Relaxed structures from a DFT study of Re on Nb's site in Nb (Im-3m)

They can include metastable forms and reference structures, such as a clean host or a free molecule. Learned potentials proposed many of the starting structures, and made any amorphous part.

A periodic cell (Nb215Re), relaxed in r2SCAN:
216
Lattice="-9.9131 9.9131 9.9131 9.9131 -9.9131 9.9131 9.9131 9.9131 -9.9131" pbc="T T T"
Nb 8.297 8.297 -8.297
Nb 6.613 6.613 -6.613
Nb 9.913 6.614 -6.614
Nb 6.614 9.913 -6.614
Nb 4.957 4.957 -4.957
Nb 8.259 4.959 -4.959
Nb 11.567 4.959 -4.959
Nb 4.959 8.259 -4.959
Nb 8.263 8.263 -4.968
Nb 4.959 11.567 -4.959
Nb 3.3 3.3 -3.3
Nb 6.605 3.303 -3.303
Nb 9.913 3.306 -3.306
Nb 13.221 3.303 -3.303
Nb 3.303 6.605 -3.303
Nb 6.61 6.61 -3.308
Nb 9.913 6.612 -3.311
Nb 3.306 9.913 -3.306
Nb 6.612 9.913 -3.311
Nb 3.303 13.221 -3.303
Nb 4.946 1.65 -1.65
Nb 8.261 1.653 -1.653
Nb 11.565 1.653 -1.653
Nb 14.881 1.65 -1.65
Nb 1.65 4.946 -1.65
Nb 4.954 4.954 -1.654
Nb 8.26 4.957 -1.653
Nb 11.566 4.957 -1.653
Nb 1.653 8.261 -1.653
Nb 4.957 8.26 -1.653
Nb 8.26 8.26 -1.652
Nb 1.653 11.565 -1.653
Nb 4.957 11.566 -1.653
Nb 1.65 14.881 -1.65
Nb 1.616 1.616 -1.616
Re 0 0 0
Nb 3.305 0 0
Nb 6.611 0 0
Nb 9.913 0 0
Nb 13.215 0 0
Nb 16.522 0 0
Nb 0 3.305 0
Nb 3.299 3.299 0
Nb 6.603 3.301 0
Nb 9.913 3.304 0
Nb 13.224 3.301 0
Nb 0 6.611 0
Nb 3.301 6.603 0
Nb 6.607 6.607 0
Nb 9.913 6.609 0
Nb 0 9.913 0
Nb 3.304 9.913 0
Nb 6.609 9.913 0
Nb 0 13.215 0
Nb 3.301 13.224 0
Nb 0 16.522 0
Nb 1.616 -1.616 1.616
Nb -1.616 1.616 1.616
Nb 1.616 1.616 1.616
Nb 4.946 -1.65 1.65
Nb 8.261 -1.653 1.653
Nb 11.565 -1.653 1.653
Nb 14.881 -1.65 1.65
Nb 4.946 1.65 1.65
Nb 8.261 1.653 1.653
Nb 11.565 1.653 1.653
Nb 14.881 1.65 1.65
Nb -1.65 4.946 1.65
Nb 1.65 4.946 1.65
Nb 4.954 4.954 1.654
Nb 8.26 4.957 1.653
Nb 11.566 4.957 1.653
Nb -1.653 8.261 1.653
Nb 1.653 8.261 1.653
Nb 4.957 8.26 1.653
Nb 8.26 8.26 1.652
Nb -1.653 11.565 1.653
Nb 1.653 11.565 1.653
Nb 4.957 11.566 1.653
Nb -1.65 14.881 1.65
Nb 1.65 14.881 1.65
Nb 3.3 -3.3 3.3
Nb 6.605 -3.303 3.303
Nb 9.913 -3.306 3.306
Nb 13.221 -3.303 3.303
Nb 0 0 3.305
Nb 3.299 0 3.299
Nb 6.603 0 3.301
Nb 9.913 0 3.304
Nb 13.224 0 3.301
Nb -3.3 3.3 3.3
Nb 0 3.299 3.299
Nb 3.3 3.3 3.3
Nb 6.605 3.303 3.303
Nb 9.913 3.306 3.306
Nb 13.221 3.303 3.303
Nb -3.303 6.605 3.303
Nb 0 6.603 3.301
Nb 3.303 6.605 3.303
Nb 6.61 6.61 3.308
Nb 9.913 6.612 3.311
Nb -3.306 9.913 3.306
Nb 0 9.913 3.304
Nb 3.306 9.913 3.306
Nb 6.612 9.913 3.311
Nb -3.303 13.221 3.303
Nb 0 13.224 3.301
Nb 3.303 13.221 3.303
Nb 1.65 -1.65 4.946
Nb -1.65 1.65 4.946
Nb 1.65 1.65 4.946
Nb 4.957 -4.957 4.957
Nb 8.259 -4.959 4.959
Nb 11.567 -4.959 4.959
Nb 4.954 -1.654 4.954
Nb 8.26 -1.653 4.957
Nb 11.566 -1.653 4.957
Nb 4.954 1.654 4.954
Nb 8.26 1.653 4.957
Nb 11.566 1.653 4.957
Nb -4.957 4.957 4.957
Nb -1.654 4.954 4.954
Nb 1.654 4.954 4.954
Nb 4.957 4.957 4.957
Nb 8.259 4.959 4.959
Nb 11.567 4.959 4.959
Nb -4.959 8.259 4.959
Nb -1.653 8.26 4.957
Nb 1.653 8.26 4.957
Nb 4.959 8.259 4.959
Nb 8.263 8.263 4.968
Nb -4.959 11.567 4.959
Nb -1.653 11.566 4.957
Nb 1.653 11.566 4.957
Nb 4.959 11.567 4.959
Nb 6.613 -6.613 6.613
Nb 9.913 -6.614 6.614
Nb 3.303 -3.303 6.605
Nb 6.61 -3.308 6.61
Nb 9.913 -3.311 6.612
Nb 0 0 6.611
Nb 3.301 0 6.603
Nb 6.607 0 6.607
Nb 9.913 0 6.609
Nb -3.303 3.303 6.605
Nb 0 3.301 6.603
Nb 3.303 3.303 6.605
Nb 6.61 3.308 6.61
Nb 9.913 3.311 6.612
Nb -6.613 6.613 6.613
Nb -3.308 6.61 6.61
Nb 0 6.607 6.607
Nb 3.308 6.61 6.61
Nb 6.613 6.613 6.613
Nb 9.913 6.614 6.614
Nb -6.614 9.913 6.614
Nb -3.311 9.913 6.612
Nb 0 9.913 6.609
Nb 3.311 9.913 6.612
Nb 6.614 9.913 6.614
Nb 8.297 -8.297 8.297
Nb 4.959 -4.959 8.259
Nb 8.263 -4.968 8.263
Nb 1.653 -1.653 8.261
Nb 4.957 -1.653 8.26
Nb 8.26 -1.652 8.26
Nb -1.653 1.653 8.261
Nb 1.653 1.653 8.261
Nb 4.957 1.653 8.26
Nb 8.26 1.652 8.26
Nb -4.959 4.959 8.259
Nb -1.653 4.957 8.26
Nb 1.653 4.957 8.26
Nb 4.959 4.959 8.259
Nb 8.263 4.968 8.263
Nb -8.297 8.297 8.297
Nb -4.968 8.263 8.263
Nb -1.652 8.26 8.26
Nb 1.652 8.26 8.26
Nb 4.968 8.263 8.263
Nb 8.297 8.297 8.297
Nb 6.614 -6.614 9.913
Nb 3.306 -3.306 9.913
Nb 6.612 -3.311 9.913
Nb 0 0 9.913
Nb 3.304 0 9.913
Nb 6.609 0 9.913
Nb -3.306 3.306 9.913
Nb 0 3.304 9.913
Nb 3.306 3.306 9.913
Nb 6.612 3.311 9.913
Nb -6.614 6.614 9.913
Nb -3.311 6.612 9.913
Nb 0 6.609 9.913
Nb 3.311 6.612 9.913
Nb 6.614 6.614 9.913
Nb 4.959 -4.959 11.567
Nb 1.653 -1.653 11.565
Nb 4.957 -1.653 11.566
Nb -1.653 1.653 11.565
Nb 1.653 1.653 11.565
Nb 4.957 1.653 11.566
Nb -4.959 4.959 11.567
Nb -1.653 4.957 11.566
Nb 1.653 4.957 11.566
Nb 4.959 4.959 11.567
Nb 3.303 -3.303 13.221
Nb 0 0 13.215
Nb 3.301 0 13.224
Nb -3.303 3.303 13.221
Nb 0 3.301 13.224
Nb 3.303 3.303 13.221
Nb 1.65 -1.65 14.881
Nb -1.65 1.65 14.881
Nb 1.65 1.65 14.881
Nb 0 0 16.522
